Relaxed structures: CoB

Biaxial strain was applied to CoB in the (001) plane. Positive strain is tensile. The atoms and the rest of the lattice relaxed, so that the only stress is the imposed one.

CoB (I41/amd), -1% biaxial strain in the (001) plane, relaxed in r2SCAN:
{"group": "I4_1/amd", "origin": 2, "cell": {"a": 2.9, "c": 14.363}, "sites": [["B", "8e", 0, 0.25, 0.213], ["Co", "8e", 0, 0.25, 0.0701]]}

CoB (I41/amd), -1% biaxial strain in the (001) plane, relaxed in PBEsol:
{"group": "I4_1/amd", "origin": 2, "cell": {"a": 2.887, "c": 14.418}, "sites": [["B", "8e", 0, 0.25, 0.2127], ["Co", "8e", 0, 0.25, 0.07]]}

CoB (I41/amd), -1% biaxial strain in the (001) plane, relaxed in HSE06:
{"group": "I4_1/amd", "origin": 2, "cell": {"a": 2.897, "c": 14.151}, "sites": [["B", "8e", 0, 0.25, 0.2129], ["Co", "8e", 0, 0.25, 0.0705]]}

CoB (I41/amd), -0.5% biaxial strain in the (001) plane, relaxed in r2SCAN:
{"group": "I4_1/amd", "origin": 2, "cell": {"a": 2.915, "c": 14.303}, "sites": [["B", "8e", 0, 0.25, 0.2131], ["Co", "8e", 0, 0.25, 0.0701]]}

CoB (I41/amd), -0.5% biaxial strain in the (001) plane, relaxed in PBEsol:
{"group": "I4_1/amd", "origin": 2, "cell": {"a": 2.902, "c": 14.357}, "sites": [["B", "8e", 0, 0.25, 0.2128], ["Co", "8e", 0, 0.25, 0.07]]}

CoB (I41/amd), -0.5% biaxial strain in the (001) plane, relaxed in HSE06:
{"group": "I4_1/amd", "origin": 2, "cell": {"a": 2.911, "c": 14.104}, "sites": [["B", "8e", 0, 0.25, 0.213], ["Co", "8e", 0, 0.25, 0.0705]]}

CoB (I41/amd), +0.5% biaxial strain in the (001) plane, relaxed in r2SCAN:
{"group": "I4_1/amd", "origin": 2, "cell": {"a": 2.944, "c": 14.192}, "sites": [["B", "8e", 0, 0.25, 0.2133], ["Co", "8e", 0, 0.25, 0.07]]}

CoB (I41/amd), +0.5% biaxial strain in the (001) plane, relaxed in PBEsol:
{"group": "I4_1/amd", "origin": 2, "cell": {"a": 2.931, "c": 14.239}, "sites": [["B", "8e", 0, 0.25, 0.037], ["Co", "8e", 0, 0.25, 0.1801]]}

CoB (I41/amd), +0.5% biaxial strain in the (001) plane, relaxed in HSE06:
{"group": "I4_1/amd", "origin": 2, "cell": {"a": 2.941, "c": 14.016}, "sites": [["B", "8e", 0, 0.25, 0.0367], ["Co", "8e", 0, 0.25, 0.1794]]}

CoB (I41/amd), +1% biaxial strain in the (001) plane, relaxed in r2SCAN:
{"group": "I4_1/amd", "origin": 2, "cell": {"a": 2.959, "c": 14.14}, "sites": [["B", "8e", 0, 0.25, 0.2134], ["Co", "8e", 0, 0.25, 0.07]]}

CoB (I41/amd), +1% biaxial strain in the (001) plane, relaxed in PBEsol:
{"group": "I4_1/amd", "origin": 2, "cell": {"a": 2.945, "c": 14.183}, "sites": [["B", "8e", 0, 0.25, 0.2132], ["Co", "8e", 0, 0.25, 0.0699]]}

CoB (I41/amd), +1% biaxial strain in the (001) plane, relaxed in HSE06:
{"group": "I4_1/amd", "origin": 2, "cell": {"a": 2.955, "c": 13.974}, "sites": [["B", "8e", 0, 0.25, 0.2135], ["Co", "8e", 0, 0.25, 0.0706]]}

CoB (I41/amd), +1% biaxial strain in the (001) plane, other dimensions held, relaxed in r2SCAN:
{"group": "I4_1/amd", "origin": 2, "cell": {"a": 2.959, "c": 14.246}, "sites": [["B", "8e", 0, 0.25, 0.2134], ["Co", "8e", 0, 0.25, 0.0699]]}

CoB (I41/amd), +1% biaxial strain in the (001) plane, other dimensions held, relaxed in PBEsol:
{"group": "I4_1/amd", "origin": 2, "cell": {"a": 2.945, "c": 14.296}, "sites": [["B", "8e", 0, 0.25, 0.2131], ["Co", "8e", 0, 0.25, 0.0698]]}

CoB (I41/amd), +1% biaxial strain in the (001) plane, other dimensions held, relaxed in HSE06:
{"group": "I4_1/amd", "origin": 2, "cell": {"a": 2.955, "c": 14.059}, "sites": [["B", "8e", 0, 0.25, 0.2134], ["Co", "8e", 0, 0.25, 0.0705]]}
